Relaxed point defects in Lu2SeS2 (P3121)

Each is one defect in a periodic cell, named by the atoms that it adds and removes. Nearby atoms may have rearranged, and its site needn't be the most stable one. Unless it was free, the lattice is the bulk crystal's, which may come from another functional.

Cl in place of one S atom (ClLu36S35Se18, charge +1), relaxed in r2SCAN+rVV10:
90
Lattice="0 11.7505 0 -10.1763 5.8753 0 0 0 18.4085" pbc="T T T"
S -5.554 5.664 0
Se -2.222 7.902 0.019
S -5.891 9.764 0.005
S -8.959 11.527 0.005
S -2.171 11.526 0.012
S -9.277 15.648 0.009
Lu -1.257 1.938 1.214
Lu -8.066 13.682 1.244
Lu -4.667 7.824 1.268
Lu -4.554 3.881 1.762
Lu -7.965 9.745 1.798
Lu -1.169 9.756 1.815
S -0.149 3.771 3.02
S -3.53 9.651 3.026
S -6.892 15.491 3.013
Se -0.065 0.169 3.083
S -3.233 1.97 3.068
Se -3.496 6.008 3.088
S -6.613 7.895 3.149
Se -6.887 11.896 3.073
S -9.982 13.77 3.13
Lu -7.797 5.808 4.243
Lu -1.07 5.9 4.316
Lu -4.494 11.743 4.33
Lu -1.21 2.088 4.771
Lu -4.434 7.953 4.877
Lu -7.843 13.812 4.884
S -2.115 4.105 6.142
S -2.115 7.639 6.131
Cl -8.955 7.713 6.122
Se -9.125 11.736 6.134
Se -2.331 11.749 6.118
S -5.512 13.522 6.13
S -8.898 15.914 6.122
Se -5.782 5.92 6.162
S -5.518 9.978 6.155
Lu -4.436 3.807 7.389
Lu -1.049 9.674 7.392
Lu -7.789 9.765 7.478
Lu -4.427 11.745 7.946
Lu -7.805 5.755 8.037
Lu -1.068 5.864 7.955
S -9.969 9.741 9.146
S -3.194 9.736 9.136
S -3.517 2.112 9.241
S -6.579 3.804 9.16
Se -3.483 5.729 9.196
S -6.94 7.958 9.239
S -0.124 7.979 9.242
Se -6.825 11.602 9.24
Se -0.085 11.623 9.173
Lu -1.174 2.004 10.472
Lu -4.569 7.88 10.464
Lu -7.98 13.732 10.503
Lu -4.646 3.929 11.032
Lu -8.059 9.797 11.049
Lu -1.273 9.811 11.008
Se -2.208 3.855 12.268
S -5.563 6.092 12.255
S -9.28 7.849 12.278
S -2.494 7.863 12.267
Se -5.611 9.725 12.266
S -8.954 11.955 12.279
S -2.168 11.97 12.257
S -5.886 13.739 12.287
Se -9.012 15.598 12.271
Lu -7.854 5.999 13.538
Lu -1.079 6.011 13.54
Lu -4.462 11.877 13.536
Lu -1.141 2.021 14.086
Lu -4.536 7.901 14.077
Lu -7.926 13.771 14.094
S -6.829 4.106 15.284
S -0.05 4.109 15.288
Se -10.009 5.871 15.34
Se -3.226 5.882 15.335
S -3.438 9.981 15.288
Se -6.616 11.743 15.336
S -6.83 7.642 15.389
S -0.048 7.646 15.397
S -3.435 13.514 15.392
Lu -4.533 3.851 16.579
Lu -7.93 9.725 16.592
Lu -1.146 9.726 16.603
Lu -7.852 5.743 17.139
Lu -1.073 5.758 17.139
Lu -4.467 11.62 17.144
S -2.488 3.887 18.394
Se -8.997 7.894 18.405
Se -5.629 13.782 18.389

Cl in place of one S atom (ClLu36S35Se18, charge +1), relaxed in HSE06:
90
Lattice="0 11.7505 0 -10.1763 5.8753 0 0 0 18.4085" pbc="T T T"
S -5.544 5.655 0
Se -2.218 7.906 0.017
S -5.907 9.765 0.006
S -8.95 11.511 0.008
S -2.164 11.516 0.017
S -9.296 15.65 0.011
Lu -1.26 1.941 1.202
Lu -8.072 13.682 1.231
Lu -4.67 7.825 1.256
Lu -4.558 3.879 1.772
Lu -7.966 9.739 1.81
Lu -1.174 9.75 1.827
S -0.156 3.763 3.016
S -3.539 9.638 3.027
S -6.9 15.478 3.011
Se -0.07 0.182 3.088
S -3.225 1.97 3.063
Se -3.507 6.02 3.092
Se -6.898 11.909 3.075
S -9.969 13.776 3.135
S -6.599 7.896 3.155
Lu -7.784 5.808 4.232
Lu -1.063 5.901 4.304
Lu -4.488 11.743 4.315
Lu -1.214 2.095 4.781
Lu -4.433 7.955 4.893
Lu -7.845 13.818 4.901
S -2.11 4.123 6.138
S -2.109 7.623 6.13
Cl -8.955 7.704 6.121
Se -9.132 11.734 6.138
Se -2.34 11.749 6.117
S -5.505 13.508 6.125
S -8.894 15.935 6.123
Se -5.789 5.922 6.168
S -5.51 9.994 6.155
Lu -4.433 3.806 7.374
Lu -1.05 9.672 7.378
Lu -7.783 9.763 7.471
Lu -1.067 5.862 7.968
Lu -4.427 11.749 7.959
Lu -7.798 5.751 8.054
S -9.958 9.738 9.136
S -3.183 9.738 9.129
S -3.522 2.123 9.243
S -6.562 3.798 9.151
Se -3.496 5.715 9.195
S -6.948 7.963 9.241
S -0.13 7.99 9.242
Se -0.093 11.612 9.171
Se -6.83 11.591 9.25
Lu -4.569 7.883 10.448
Lu -1.174 2.01 10.459
Lu -7.978 13.74 10.491
Lu -4.651 3.926 11.042
Lu -1.277 9.811 11.017
Lu -8.068 9.792 11.057
S -5.553 6.106 12.246
S -2.157 11.984 12.25
Se -2.204 3.848 12.27
S -9.296 7.841 12.278
S -2.511 7.862 12.266
Se -5.607 9.719 12.262
S -8.942 11.969 12.273
S -5.902 13.734 12.289
Se -9.008 15.592 12.274
Lu -7.847 6.004 13.528
Lu -1.075 6.019 13.529
Lu -4.455 11.882 13.525
Lu -1.143 2.02 14.099
Lu -4.539 7.901 14.089
Lu -7.927 13.772 14.106
S -6.834 4.116 15.279
S -0.056 4.119 15.283
Se -9.992 5.869 15.339
Se -3.211 5.881 15.337
S -3.446 9.99 15.286
Se -6.598 11.742 15.334
S -6.834 7.63 15.399
S -0.051 7.637 15.406
S -3.438 13.501 15.402
Lu -4.535 3.846 16.568
Lu -7.93 9.723 16.578
Lu -1.149 9.726 16.593
Lu -7.851 5.736 17.149
Lu -1.071 5.753 17.15
Lu -4.467 11.616 17.157
S -2.505 3.89 18.394
Se -8.991 7.898 18.404
Se -5.626 13.787 18.39

Cl in place of one S atom (ClLu36S35Se18, atomic moments summing to 0.5 μB), relaxed in HSE06:
90
Lattice="0 11.7505 0 -10.1763 5.8753 0 0 0 18.4085" pbc="T T T"
S -5.548 5.661 0
Se -2.22 7.897 0.025
S -5.903 9.764 0.012
S -8.951 11.519 0.006
S -2.163 11.522 0.013
S -9.289 15.645 0.016
Lu -1.259 1.937 1.228
Lu -4.673 7.819 1.279
Lu -8.075 13.677 1.263
Lu -4.564 3.879 1.777
Lu -7.975 9.746 1.817
Lu -1.181 9.758 1.835
S -0.162 3.769 3.014
S -3.547 9.645 3.016
S -6.902 15.484 3.006
Se -0.063 0.171 3.089
S -3.238 1.969 3.063
Se -3.504 6.008 3.09
Se -6.885 11.897 3.076
S -9.988 13.779 3.142
S -6.615 7.893 3.158
Lu -7.79 5.799 4.257
Lu -1.076 5.894 4.327
Lu -4.488 11.739 4.343
Lu -1.218 2.093 4.778
Lu -4.436 7.958 4.891
Lu -7.843 13.823 4.898
S -2.124 7.63 6.127
Cl -8.957 7.714 6.111
Se -9.116 11.727 6.122
Se -2.324 11.743 6.117
S -5.512 13.522 6.122
S -8.894 15.917 6.141
S -2.104 4.102 6.157
Se -5.782 5.919 6.177
S -5.517 9.978 6.164
Lu -4.429 3.795 7.382
Lu -1.052 9.657 7.381
Lu -7.788 9.761 7.464
Lu -1.058 5.875 7.938
Lu -4.429 11.755 7.926
Lu -7.801 5.759 8.044
S -9.959 9.734 9.131
S -3.194 9.745 9.137
S -6.569 3.799 9.154
Se -3.483 5.725 9.196
Se -6.829 11.602 9.242
Se -0.095 11.63 9.158
S -3.529 2.11 9.259
S -6.951 7.964 9.26
S -0.133 7.98 9.258
Lu -4.564 7.88 10.445
Lu -1.18 2.007 10.459
Lu -7.989 13.734 10.486
Lu -4.649 3.929 11.024
Lu -8.056 9.801 11.038
Lu -1.27 9.816 10.993
Se -2.208 3.853 12.273
S -5.55 6.103 12.252
S -9.288 7.851 12.275
S -2.497 7.864 12.264
Se -5.609 9.724 12.263
S -8.942 11.963 12.28
S -2.154 11.976 12.259
S -5.895 13.733 12.281
Se -9.004 15.607 12.265
Lu -7.848 6.009 13.523
Lu -1.072 6.014 13.525
Lu -4.456 11.879 13.524
Lu -1.14 2.023 14.09
Lu -4.531 7.903 14.077
Lu -7.928 13.778 14.092
S -6.829 4.116 15.278
S -0.05 4.118 15.284
Se -9.994 5.866 15.338
Se -3.213 5.88 15.337
S -3.442 9.988 15.289
Se -6.602 11.747 15.337
S -6.831 7.634 15.393
S -0.053 7.639 15.4
S -3.438 13.502 15.403
Lu -4.535 3.846 16.584
Lu -7.928 9.722 16.592
Lu -1.148 9.722 16.609
Lu -7.85 5.737 17.15
Lu -1.071 5.753 17.153
Lu -4.467 11.616 17.162
S -2.497 3.886 18.399
Se -8.994 7.894 18.403
Se -5.635 13.779 18.391
